Relaxed surfaces of NaO2Ti2N (P-3m1)

Miller indices refer to the conventional cell with roughly a = 3.0 Å, c = 7.7 Å. A slab's termination, or an adsorbate's site, needn't be the most stable one. Unless it was free, the lattice is the bulk crystal's, which may come from another functional.

A (01-12) slab (5 N, 5 Na, 10 O and 10 Ti atoms), relaxed in r2SCAN:
30
Lattice="2.9958 0 0 0 9.3826 0 0 0 23.7755" pbc="T T F"
O 1.498 1.897 7.41
Na 0 9.375 7.376
N 1.498 4.646 7.519
Ti 0 3.222 7.686
O 1.498 7.524 7.66
Ti 0 6.077 7.775
O 0 3.194 9.591
Na 1.498 1.357 9.709
Ti 1.498 4.706 9.703
Ti 1.498 7.55 9.749
N 0 6.122 9.767
O 0 8.983 9.863
O 1.498 4.656 11.785
Ti 0 6.099 11.802
Na 0 2.87 11.888
N 1.498 7.561 11.888
O 1.498 1.083 11.99
Ti 0 9.023 11.974
O 0 6.139 13.913
Ti 1.498 7.572 14.027
N 0 8.999 14.009
Ti 1.498 1.033 14.073
Na 1.498 4.383 14.067
O 0 2.545 14.184
Ti 0 9.045 16.001
Ti 0 2.517 16.089
O 1.498 7.598 16.116
N 1.498 1.093 16.257
O 1.498 3.842 16.366
Na 0 5.747 16.399

A (0001) slab (4 N, 4 Na, 8 O and 8 Ti atoms), relaxed in r2SCAN:
24
Lattice="2.9958 0 0 0 5.1888 0 0 0 30.4545" pbc="T T F"
Na 0 0.017 7.516
O 0 1.701 9.05
O 1.498 4.351 9.003
Ti 0 3.435 10.095
Ti 1.498 0.888 10.151
N 1.498 2.603 11.312
N 0 5.178 11.317
Ti 0 1.731 12.487
Ti 1.498 4.315 12.484
O 1.498 0.864 13.642
O 0 3.461 13.645
Na 0 0.001 15.226
Na 1.498 2.593 15.228
O 0 1.731 16.812
O 1.498 4.323 16.809
Ti 1.498 0.864 17.968
Ti 0 3.469 17.971
N 1.498 2.605 19.138
N 0 5.181 19.142
Ti 0 1.706 20.303
Ti 1.498 4.348 20.36
O 1.498 0.893 21.405
O 0 3.432 21.451
Na 1.498 2.577 22.939

A (01-11) slab (10 N, 10 Na, 20 O and 20 Ti atoms), relaxed in r2SCAN:
60
Lattice="5.9916 0 0 -1.4979 8.2365 0 0 0 27.1318" pbc="T T F"
Na 0.003 0.375 7.193
O 1.471 1.992 7.723
O 4.519 1.972 7.743
Ti 3 3.07 8.339
Ti -0.004 3.147 8.383
N 1.506 4.53 8.613
N 4.483 4.528 8.577
Ti 0.001 5.821 9.229
Ti 2.992 5.808 9.22
O 4.493 7.253 9.35
O 1.498 7.209 9.506
Na 1.531 0.729 9.749
Na 4.461 0.723 9.755
O 2.996 2.545 10.177
O 0 2.551 10.195
Ti 1.497 3.975 10.721
Ti 4.494 3.979 10.703
N 2.993 5.325 11.145
N 0.002 5.327 11.152
Ti 1.497 6.702 11.527
Ti 4.495 6.699 11.527
O 0 8.07 11.987
O 2.995 8.067 11.988
Na -0.001 1.605 12.314
Na 2.997 1.608 12.318
O 1.499 3.376 12.702
O 4.493 3.381 12.698
Ti -0.002 4.764 13.101
Ti 2.998 4.764 13.097
N 1.498 6.16 13.573
N 4.493 6.163 13.559
Ti 0.002 7.559 14.031
Ti 2.994 7.559 14.034
O -0.001 0.71 14.43
O 2.997 0.705 14.434
Na 1.499 2.481 14.818
Na 4.492 2.479 14.813
O 0 4.253 15.145
O 2.996 4.256 15.144
Ti 1.497 5.624 15.605
Ti 4.495 5.621 15.605
N -0.002 6.996 15.98
N 2.998 6.998 15.986
Ti 0.001 0.111 16.411
Ti 2.995 0.107 16.429
O 1.498 1.536 16.937
O 4.494 1.541 16.955
Na -0.034 3.357 17.382
Na 3.028 3.363 17.377
O 4.494 5.113 17.626
O 1.498 5.069 17.782
Ti -0.001 6.501 17.903
Ti 3 6.514 17.912
N 4.485 7.792 18.518
N 1.509 7.795 18.554
Ti 1.502 0.939 18.748
Ti 4.489 1.017 18.793
O 0.027 2.094 19.409
O 2.97 2.114 19.389
Na 1.494 3.711 19.939

A (01-13) slab (12 N, 12 Na, 24 O and 24 Ti atoms), relaxed in r2SCAN:
72
Lattice="5.9916 0 0 -1.4979 11.0313 0 0 0 25.8511" pbc="T T F"
Na 4.491 10.653 7.313
O -0.016 9.147 7.896
O 3.012 9.142 7.892
N 2.988 6.348 8.289
N 0.008 6.351 8.293
Ti 1.499 7.834 8.254
Ti 4.493 7.766 8.284
O -0.002 3.64 8.731
O 2.997 3.648 8.749
Ti 1.498 5.011 8.741
Ti 4.494 4.992 8.749
Na 1.527 1.86 9.192
Na 4.464 1.857 9.193
O 0.001 0.105 9.656
O 2.994 0.096 9.755
Ti 0.015 9.692 9.918
Ti 2.981 9.696 9.925
N 1.498 8.261 10.192
N 4.494 8.272 10.202
Ti -0.004 6.844 10.419
Ti 2.999 6.842 10.414
O 4.495 5.347 10.635
O 1.497 5.356 10.628
Na 0.001 3.604 11.111
Na 2.994 3.612 11.121
O 1.498 1.915 11.585
O 4.494 1.916 11.58
Ti 0 0.486 11.781
Ti 2.995 0.489 11.795
N -0.002 10.097 11.998
N 2.998 10.098 11.992
Ti 4.493 8.649 12.209
Ti 1.499 8.663 12.21
O -0.001 7.23 12.459
O 2.998 7.229 12.458
Na 1.497 5.495 12.922
Na 4.495 5.488 12.929
O 0.001 3.753 13.392
O 2.994 3.754 13.394
Ti 1.498 2.334 13.642
Ti 4.493 2.321 13.641
N 0.002 0.886 13.853
N 2.994 0.885 13.859
Ti 0 10.497 14.07
Ti 2.996 10.494 14.056
O 1.498 9.067 14.271
O 4.494 9.068 14.266
Na -0.001 7.379 14.74
Na 2.997 7.371 14.731
O 1.497 5.636 15.216
O 4.495 5.628 15.223
Ti 0.004 4.139 15.433
Ti 2.992 4.141 15.437
N 1.498 2.711 15.65
N 4.493 2.722 15.659
Ti -0.015 1.292 15.933
Ti 3.01 1.288 15.926
O 2.997 10.888 16.096
O -0.001 10.878 16.195
Na 1.528 9.126 16.658
Na 4.464 9.123 16.659
Ti 1.498 5.991 17.103
Ti 4.494 5.972 17.11
O 0.002 7.343 17.12
O 2.994 7.336 17.103
Ti 4.493 3.149 17.597
Ti 1.498 3.217 17.567
N -0.008 4.632 17.558
N 3.003 4.635 17.562
O 0.016 1.836 17.956
O 2.98 1.842 17.959
Na 1.5 0.33 18.538

A (01-11) slab (5 N, 5 Na, 10 O and 10 Ti atoms), relaxed in r2SCAN with the first 12 atoms held:
30
Lattice="2.9958 0 0 -1.4979 8.2365 0 0 0 26.8094" pbc="T T F"
N 0 5.344 11.104
Ti 1.498 6.724 11.557
O 0 8.097 12.012
Na 0 1.634 12.335
O 1.498 3.409 12.657
Ti 0 4.781 13.113
N 1.498 6.161 13.566
Ti 0 7.541 14.019
O 0 0.677 14.475
Na 1.498 2.452 14.797
O 0 4.226 15.119
Ti 1.498 5.599 15.575
Na 0 0.319 7.098
O 1.498 1.937 7.739
Ti 0 3.138 8.37
N 1.498 4.536 8.592
Ti 0 5.851 9.162
O 1.498 7.276 9.478
Na 1.498 0.762 9.823
O 0 2.572 10.196
Ti 1.498 4.003 10.697
N 0 6.971 15.981
Ti 0 0.073 16.443
O 1.498 1.491 16.999
Na 0 3.325 17.532
O 1.498 5.057 17.607
Ti 0 6.412 17.882
N 1.498 7.692 18.505
Ti 1.498 0.931 18.831
O 0 1.921 19.406
